Relaxed structures from a DFT study of C on As's site at the Ga core of the 30° Shockley partial in GaAs (F-43m)

They can include metastable forms and reference structures, such as a clean host or a free molecule. Learned potentials proposed many of the starting structures, and made any amorphous part.

The defect in the dipole's cell (As287CGa288, charge +1), relaxed in r2SCAN:
576
Lattice="21.4436 -19.6645 0.9696 20.3312 19.6645 -0.8532 0 0 16.0337" pbc="T T T"
As 12.494 9.407 -0.358
Ga 28.732 10.212 -0.291
As 17.198 6.136 -0.182
Ga 26.464 6.941 -0.202
As 19.489 9.398 -0.167
As 26.43 9.39 -0.208
Ga 14.825 10.226 -0.243
Ga 21.807 10.209 -0.159
As 14.846 12.694 -0.227
Ga 24.116 13.477 -0.155
As 21.92 2.854 -0.061
Ga 17.267 3.684 -0.113
Ga 24.222 3.673 -0.08
As 24.159 6.124 -0.146
Ga 19.519 6.944 -0.148
As 21.805 12.664 -0.129
Ga 17.182 13.495 -0.146
As 24.134 15.931 -0.084
As 17.238 15.953 -0.071
Ga 19.572 16.784 -0.036
As 12.973 -0.456 0.144
Ga 15.22 0.414 0.057
Ga 22.039 0.403 0.054
Ga 12.991 -2.917 0.287
Ga 26.858 -2.858 0.259
As 29.293 -6.939 0.41
As 31.65 -3.594 0.427
Ga 10.733 -6.305 0.467
Ga 31.619 -6.08 0.505
As 10.759 -3.896 0.475
As 8.397 -7.017 0.592
Ga 6.1 -2.906 0.715
Ga 34.004 -2.801 0.85
As 6.134 -0.43 0.851
Ga 3.895 0.441 0.953
As 41.187 -0.415 1.073
Ga 38.892 0.424 1.123
As 34.142 -0.36 1.235
As 4.213 2.883 1.196
Ga 6.576 3.684 1.264
As 6.633 6.142 1.368
Ga 34.469 3.745 1.5
As 34.519 6.191 1.522
As 32.168 3.001 1.579
Ga 8.979 6.925 1.558
Ga 29.928 6.96 1.649
Ga 11.326 10.248 1.62
As 11.428 2.809 1.684
As 13.69 6.131 1.724
As 29.904 9.408 1.681
As 9.579 -0.622 1.763
Ga 13.746 3.674 1.801
Ga 27.726 3.69 1.836
As 27.631 6.139 1.793
Ga 16.018 6.949 1.804
As 15.999 9.408 1.776
As 22.964 9.391 1.843
Ga 18.326 10.216 1.834
Ga 25.274 10.202 1.805
As 25.264 12.653 1.833
As 18.441 2.86 1.918
As 25.419 2.863 1.913
Ga 20.754 3.674 1.931
As 20.685 6.126 1.866
Ga 22.998 6.938 1.858
As 18.337 12.674 1.861
Ga 20.658 13.489 1.884
Ga 23.022 16.775 1.948
As 30.038 -0.404 1.993
Ga 25.508 0.413 2.046
As 20.703 15.946 1.96
As 16.288 -0.413 2.118
As 23.217 -0.417 2.069
Ga 11.765 0.394 2.076
Ga 18.588 0.412 2.077
As 18.684 -16.78 2.171
Ga 21.011 -15.956 2.154
As 21.095 -13.502 2.242
As 21.047 -3.683 2.196
Ga 16.415 -2.866 2.219
Ga 23.358 -2.869 2.202
Ga 16.487 -12.664 2.307
Ga 23.418 -12.687 2.257
As 16.501 -10.216 2.331
As 23.445 -10.23 2.288
Ga 18.81 -9.403 2.289
Ga 25.77 -9.418 2.334
As 18.791 -6.95 2.274
As 25.765 -6.96 2.311
Ga 14.159 -6.157 2.35
Ga 21.102 -6.136 2.26
As 14.121 -3.703 2.307
As 28.05 -3.683 2.3
Ga 30.363 -2.819 2.34
Ga 32.167 0.684 2.35
Ga 28.089 -6.141 2.386
Ga 9.556 -3.011 2.406
As 30.447 -10.261 2.487
Ga 11.878 -9.438 2.464
As 11.864 -6.996 2.494
As 32.792 -6.938 2.541
Ga 7.238 -6.208 2.612
Ga 35.133 -6.152 2.745
As 7.251 -3.762 2.666
Ga 7.484 0.41 2.743
As 35.192 -3.693 2.824
Ga 37.545 -2.886 2.919
As 2.821 -0.424 2.959
Ga 0.537 0.424 3.008
As 37.779 -0.432 3.119
Ga 35.503 0.384 3.193
As 7.789 2.824 3.258
As 35.61 2.864 3.447
Ga 33.386 6.996 3.547
Ga 10.166 3.583 3.609
Ga 31.09 3.842 3.643
As 10.161 6.069 3.595
As 31.062 6.254 3.672
Ga 12.491 6.927 3.702
As 12.493 9.402 3.651
Ga 28.749 10.206 3.709
As 28.852 2.864 3.849
As 17.193 6.131 3.828
Ga 26.474 6.948 3.805
As 19.49 9.399 3.843
As 26.439 9.398 3.798
Ga 14.826 10.216 3.771
As 14.848 12.678 3.791
As 14.933 2.856 3.85
As 21.94 2.858 3.942
Ga 17.261 3.676 3.902
Ga 24.246 3.675 3.914
As 24.169 6.127 3.861
Ga 19.516 6.942 3.862
Ga 21.809 10.212 3.851
As 21.814 12.67 3.88
Ga 17.18 13.486 3.87
Ga 24.13 13.487 3.854
As 24.175 15.947 3.924
Ga 28.92 0.39 4.017
As 17.235 15.943 3.953
Ga 19.563 16.775 3.981
As 19.777 -0.413 4.077
As 26.639 -0.421 4.082
Ga 15.065 0.411 4.091
Ga 22.071 0.408 4.066
As 22.164 -16.78 4.151
Ga 17.57 -15.954 4.213
Ga 24.499 -15.954 4.172
As 17.584 -3.685 4.22
As 24.533 -3.692 4.229
Ga 19.886 -2.865 4.192
As 12.738 -0.434 4.199
As 17.637 -13.498 4.289
As 24.577 -13.499 4.264
Ga 19.947 -12.679 4.257
Ga 26.911 -12.689 4.331
As 19.965 -10.223 4.289
Ga 15.352 -9.406 4.347
Ga 22.281 -9.409 4.289
As 15.332 -6.959 4.339
As 22.267 -6.955 4.274
Ga 17.635 -6.137 4.28
Ga 24.586 -6.146 4.3
Ga 12.944 -2.884 4.299
Ga 26.846 -2.867 4.266
As 13.054 -10.236 4.433
As 26.947 -10.227 4.352
As 29.296 -6.938 4.413
As 31.657 -3.586 4.406
Ga 29.281 -9.414 4.463
Ga 10.674 -6.141 4.484
Ga 31.624 -6.073 4.504
As 10.639 -3.662 4.498
As 8.391 -7.007 4.598
Ga 6.167 -2.91 4.72
Ga 34.039 -2.85 4.828
As 6.402 -0.443 4.815
Ga 32.263 0.67 4.848
Ga 4.073 0.415 4.931
As 41.16 -0.425 5.106
As 34.382 -0.431 5.216
Ga 38.885 0.424 5.161
As 4.232 2.872 5.195
Ga 6.585 3.673 5.258
As 6.64 6.135 5.365
Ga 34.513 3.771 5.467
As 34.54 6.206 5.534
As 32.233 2.991 5.629
Ga 8.982 6.924 5.559
Ga 11.325 10.249 5.626
As 11.386 2.785 5.715
As 13.678 6.114 5.737
Ga 29.913 6.997 5.704
As 29.9 9.433 5.713
Ga 13.725 3.65 5.819
Ga 27.687 3.689 5.838
As 27.627 6.14 5.807
Ga 16.01 6.939 5.816
As 15.995 9.4 5.79
Ga 18.324 10.211 5.844
Ga 25.276 10.195 5.815
As 25.26 12.644 5.847
As 18.454 2.862 5.923
As 25.396 2.858 5.936
Ga 20.77 3.675 5.937
As 20.69 6.126 5.874
Ga 23.003 6.935 5.865
As 22.966 9.387 5.851
As 18.338 12.669 5.874
Ga 20.66 13.489 5.892
Ga 23.027 16.781 5.947
As 30.268 -0.343 5.987
As 20.709 15.946 5.968
As 16.311 -0.417 6.067
As 23.219 -0.418 6.098
Ga 18.604 0.413 6.053
Ga 25.512 0.408 6.076
As 18.714 -16.78 6.2
Ga 21.03 -15.951 6.175
As 21.048 -3.681 6.212
Ga 16.417 -2.869 6.213
Ga 23.359 -2.869 6.215
As 21.099 -13.496 6.254
Ga 16.51 -12.656 6.31
Ga 23.419 -12.675 6.267
As 16.508 -10.209 6.343
As 23.45 -10.219 6.297
Ga 18.816 -9.398 6.3
Ga 25.776 -9.409 6.345
As 18.793 -6.946 6.289
As 25.776 -6.948 6.319
Ga 14.165 -6.158 6.345
Ga 21.104 -6.134 6.273
As 14.124 -3.706 6.285
As 28.078 -3.662 6.297
Ga 30.397 -2.784 6.32
Ga 11.627 0.383 6.272
Ga 11.883 -9.441 6.436
As 11.869 -7.001 6.434
Ga 28.104 -6.126 6.388
As 30.447 -10.263 6.492
As 32.788 -6.938 6.546
Ga 7.237 -6.232 6.634
Ga 9.523 -3.011 6.623
As 7.228 -3.787 6.712
Ga 35.132 -6.163 6.76
As 35.186 -3.704 6.84
Ga 37.536 -2.884 6.937
As 2.853 -0.416 6.912
Ga 7.345 0.431 6.943
Ga 0.561 0.425 6.987
As 37.752 -0.425 7.162
Ga 35.494 0.462 7.21
As 9.514 -0.617 7.252
As 7.752 2.851 7.285
As 35.614 2.909 7.452
Ga 10.145 3.602 7.631
As 10.152 6.082 7.607
Ga 33.388 7.009 7.56
Ga 31.097 3.756 7.687
As 31.087 6.194 7.685
Ga 12.487 6.932 7.71
As 12.492 9.408 7.659
Ga 28.74 10.194 7.745
As 17.199 6.136 7.836
Ga 26.468 6.937 7.821
As 26.434 9.385 7.812
Ga 14.825 10.22 7.785
As 14.847 12.686 7.81
As 14.954 2.854 7.855
As 28.839 2.893 7.863
Ga 17.268 3.685 7.903
Ga 24.247 3.672 7.942
As 24.164 6.122 7.875
Ga 19.52 6.944 7.869
As 19.49 9.398 7.852
Ga 21.808 10.208 7.858
As 21.805 12.663 7.889
Ga 17.181 13.492 7.881
Ga 24.116 13.476 7.863
As 24.135 15.93 7.935
Ga 29.031 0.454 7.96
As 21.938 2.856 7.961
As 17.238 15.951 7.966
Ga 19.573 16.783 7.992
As 19.743 -0.409 8.094
As 26.738 -0.411 8.074
Ga 15.217 0.415 8.074
Ga 22.049 0.405 8.083
As 22.172 -16.78 8.17
Ga 24.508 -15.957 8.18
Ga 17.59 -15.945 8.23
As 17.57 -3.679 8.232
As 24.552 -3.68 8.236
Ga 19.875 -2.861 8.202
As 12.971 -0.457 8.16
As 17.642 -13.491 8.301
As 24.58 -13.501 8.266
Ga 19.953 -12.674 8.269
Ga 26.916 -12.699 8.334
As 19.972 -10.219 8.299
Ga 22.288 -9.404 8.3
As 22.277 -6.949 8.282
Ga 17.625 -6.133 8.291
Ga 24.597 -6.137 8.307
Ga 12.99 -2.919 8.305
Ga 26.873 -2.863 8.265
As 13.034 -10.211 8.443
As 26.948 -10.233 8.36
Ga 15.344 -9.403 8.356
As 15.318 -6.952 8.351
As 29.292 -6.942 8.421
As 31.635 -3.599 8.41
Ga 29.28 -9.419 8.47
Ga 10.733 -6.308 8.485
Ga 31.619 -6.087 8.514
As 10.759 -3.898 8.492
As 8.401 -7.03 8.617
Ga 6.1 -2.907 8.731
Ga 33.996 -2.881 8.83
As 6.134 -0.431 8.872
Ga 3.895 0.441 8.978
As 41.195 -0.417 9.116
As 34.286 -0.422 9.167
Ga 38.904 0.427 9.176
As 4.213 2.884 9.216
Ga 6.577 3.684 9.282
As 6.633 6.143 9.386
Ga 34.53 3.764 9.498
As 34.53 6.203 9.546
Ga 32.228 0.686 9.602
Ga 8.979 6.926 9.576
Ga 11.325 10.248 9.638
As 11.428 2.809 9.7
As 13.69 6.131 9.74
Ga 29.94 6.936 9.734
As 29.911 9.39 9.731
As 9.58 -0.622 9.778
As 32.214 3.056 9.777
Ga 13.745 3.674 9.817
As 27.634 6.14 9.824
Ga 16.018 6.948 9.824
As 16 9.406 9.8
Ga 25.274 10.2 9.823
As 25.265 12.651 9.849
As 18.441 2.86 9.932
Ga 20.754 3.674 9.945
Ga 27.727 3.697 9.897
As 20.685 6.126 9.882
Ga 22.997 6.939 9.876
As 22.964 9.39 9.86
Ga 18.326 10.215 9.853
As 18.338 12.673 9.884
Ga 20.659 13.489 9.904
As 25.428 2.861 9.957
As 20.705 15.945 9.984
Ga 23.023 16.775 9.968
As 16.284 -0.414 10.134
As 23.253 -0.413 10.088
As 30.146 -0.395 10.075
Ga 11.765 0.395 10.093
Ga 18.583 0.411 10.093
Ga 25.559 0.412 10.064
As 18.693 -16.777 10.234
Ga 21.019 -15.953 10.194
As 21.057 -3.678 10.214
Ga 16.413 -2.867 10.236
Ga 23.37 -2.864 10.221
As 21.098 -13.499 10.266
Ga 16.502 -12.659 10.32
Ga 23.422 -12.683 10.277
As 16.506 -10.212 10.348
As 23.449 -10.225 10.307
Ga 18.815 -9.399 10.305
As 25.774 -6.951 10.329
As 18.796 -6.947 10.292
Ga 21.108 -6.132 10.278
As 14.12 -3.705 10.324
As 28.069 -3.67 10.313
Ga 25.775 -9.412 10.352
Ga 14.159 -6.159 10.369
Ga 28.101 -6.135 10.4
Ga 9.557 -3.011 10.422
Ga 30.401 -2.848 10.36
As 30.446 -10.26 10.505
Ga 11.88 -9.443 10.484
As 11.864 -7.001 10.511
As 32.786 -6.935 10.559
Ga 7.238 -6.208 10.628
As 7.252 -3.762 10.682
Ga 35.122 -6.14 10.774
Ga 7.489 0.411 10.759
As 35.159 -3.667 10.862
Ga 37.517 -2.876 10.941
As 2.821 -0.425 10.986
Ga 0.537 0.424 11.043
As 37.694 -0.411 11.149
Ga 35.435 0.504 11.229
As 7.793 2.825 11.274
As 35.526 2.936 11.54
Ga 10.169 3.584 11.626
As 10.162 6.07 11.612
Ga 33.381 6.987 11.589
As 31.097 6.142 11.736
Ga 12.492 6.929 11.718
As 12.493 9.405 11.668
Ga 28.744 10.216 11.735
As 17.192 6.129 11.844
Ga 26.47 6.949 11.834
As 26.437 9.399 11.817
Ga 14.823 10.224 11.79
As 14.842 12.692 11.814
As 14.931 2.855 11.865
As 28.892 2.911 11.924
Ga 17.258 3.674 11.915
Ga 24.231 3.677 11.938
As 24.165 6.128 11.879
Ga 19.515 6.941 11.878
As 19.491 9.397 11.859
Ga 21.809 10.211 11.867
As 21.816 12.669 11.896
Ga 17.175 13.497 11.887
Ga 24.131 13.487 11.87
As 24.179 15.946 11.94
As 21.93 2.856 11.958
As 17.221 15.956 11.97
Ga 19.554 16.78 11.998
As 19.776 -0.415 12.087
As 26.707 -0.413 12.103
Ga 15.061 0.411 12.107
Ga 22.07 0.406 12.071
Ga 28.977 0.479 12.079
Ga 31.217 3.698 12.056
As 22.172 -16.78 12.184
Ga 24.505 -15.952 12.196
As 17.583 -3.689 12.237
As 24.551 -3.681 12.248
Ga 19.885 -2.867 12.207
As 12.736 -0.435 12.215
Ga 17.53 -15.947 12.263
As 17.627 -13.495 12.313
As 24.579 -13.498 12.283
Ga 19.943 -12.678 12.279
Ga 26.912 -12.688 12.349
As 19.964 -10.222 12.308
Ga 22.282 -9.406 12.308
As 22.273 -6.95 12.291
Ga 17.633 -6.141 12.297
Ga 24.595 -6.138 12.319
Ga 12.943 -2.884 12.316
Ga 26.874 -2.862 12.289
As 26.947 -10.225 12.371
Ga 15.349 -9.415 12.367
As 15.33 -6.966 12.357
As 29.291 -6.938 12.435
As 31.63 -3.602 12.441
As 13.05 -10.244 12.452
Ga 29.28 -9.415 12.482
Ga 10.674 -6.141 12.501
Ga 31.619 -6.092 12.532
As 10.639 -3.662 12.514
As 8.389 -7 12.617
Ga 6.169 -2.906 12.734
As 6.409 -0.441 12.83
Ga 33.959 -2.797 12.852
Ga 4.082 0.415 12.948
As 41.118 -0.419 13.125
As 34.157 -0.306 13.184
Ga 38.829 0.431 13.189
As 4.242 2.872 13.213
Ga 6.593 3.674 13.275
As 6.644 6.136 13.382
Ga 34.143 3.687 13.562
As 34.486 6.138 13.567
Ga 8.985 6.926 13.577
Ga 11.327 10.25 13.646
Ga 32.197 1.079 13.67
As 11.387 2.785 13.732
C 32.22 3.04 13.692
Ga 29.931 6.992 13.723
As 29.898 9.429 13.724
Ga 13.726 3.65 13.835
As 13.678 6.114 13.753
As 27.632 6.142 13.826
Ga 16.01 6.939 13.831
As 15.996 9.4 13.803
Ga 25.272 10.198 13.831
As 18.446 2.86 13.938
Ga 27.664 3.688 13.9
As 20.685 6.126 13.889
Ga 22.997 6.937 13.882
As 22.963 9.388 13.867
Ga 18.324 10.213 13.858
As 25.259 12.647 13.863
As 18.339 12.671 13.885
Ga 20.661 13.489 13.906
As 25.377 2.857 13.953
Ga 20.758 3.674 13.951
As 20.71 15.947 13.978
Ga 23.028 16.781 13.959
As 16.309 -0.419 14.081
As 23.21 -0.423 14.097
As 30.227 -0.302 14.098
Ga 18.601 0.411 14.064
Ga 25.499 0.408 14.076
As 18.695 -16.778 14.227
Ga 21.019 -15.949 14.195
As 21.045 -3.689 14.226
Ga 16.415 -2.871 14.229
Ga 23.356 -2.873 14.229
As 21.095 -13.495 14.273
Ga 16.464 -12.703 14.334
Ga 23.418 -12.673 14.285
As 23.451 -10.216 14.315
Ga 18.796 -9.418 14.317
As 18.784 -6.961 14.305
As 25.784 -6.937 14.339
Ga 21.097 -6.143 14.289
As 14.123 -3.708 14.301
As 28.097 -3.634 14.331
Ga 11.629 0.384 14.29
As 16.485 -10.243 14.362
Ga 25.779 -9.401 14.363
Ga 14.164 -6.16 14.361
Ga 28.114 -6.11 14.414
Ga 30.437 -2.784 14.391
As 30.449 -10.261 14.51
Ga 11.879 -9.442 14.455
As 11.868 -7.001 14.45
As 32.787 -6.935 14.571
Ga 7.232 -6.22 14.647
Ga 9.525 -3.009 14.64
As 7.227 -3.778 14.728
Ga 35.118 -6.12 14.77
As 35.149 -3.645 14.856
Ga 37.509 -2.866 14.949
As 2.851 -0.415 14.92
Ga 0.559 0.425 14.989
Ga 7.349 0.432 14.959
As 37.642 -0.403 15.171
As 9.517 -0.615 15.27
Ga 35.35 0.481 15.289
As 7.756 2.852 15.302
Ga 31.253 3.661 15.405
As 35.514 2.927 15.451
Ga 10.148 3.602 15.648
As 10.154 6.082 15.624
Ga 33.361 7.011 15.572
As 31.092 6.127 15.667
Ga 12.489 6.932 15.727
As 28.91 2.916 15.847
As 14.953 2.853 15.872
Ga 28.924 0.481 16.023
As 19.736 -0.413 16.104
As 26.664 -0.412 16.087
As 22.178 -16.782 16.177
Ga 24.512 -15.956 16.192
Ga 17.516 -15.948 16.225
As 17.567 -3.683 16.247
Ga 19.871 -2.864 16.216
As 17.623 -13.498 16.321
As 24.582 -13.5 16.281
Ga 19.938 -12.681 16.285
Ga 26.918 -12.698 16.35
As 19.963 -10.226 16.315
Ga 22.28 -9.41 16.316
As 22.271 -6.954 16.298
Ga 17.622 -6.137 16.306
Ga 24.59 -6.141 16.325
As 24.542 -3.686 16.253
As 26.949 -10.232 16.376
Ga 15.337 -9.409 16.373
As 15.316 -6.957 16.366
As 13.029 -10.21 16.462
Ga 29.281 -9.417 16.488
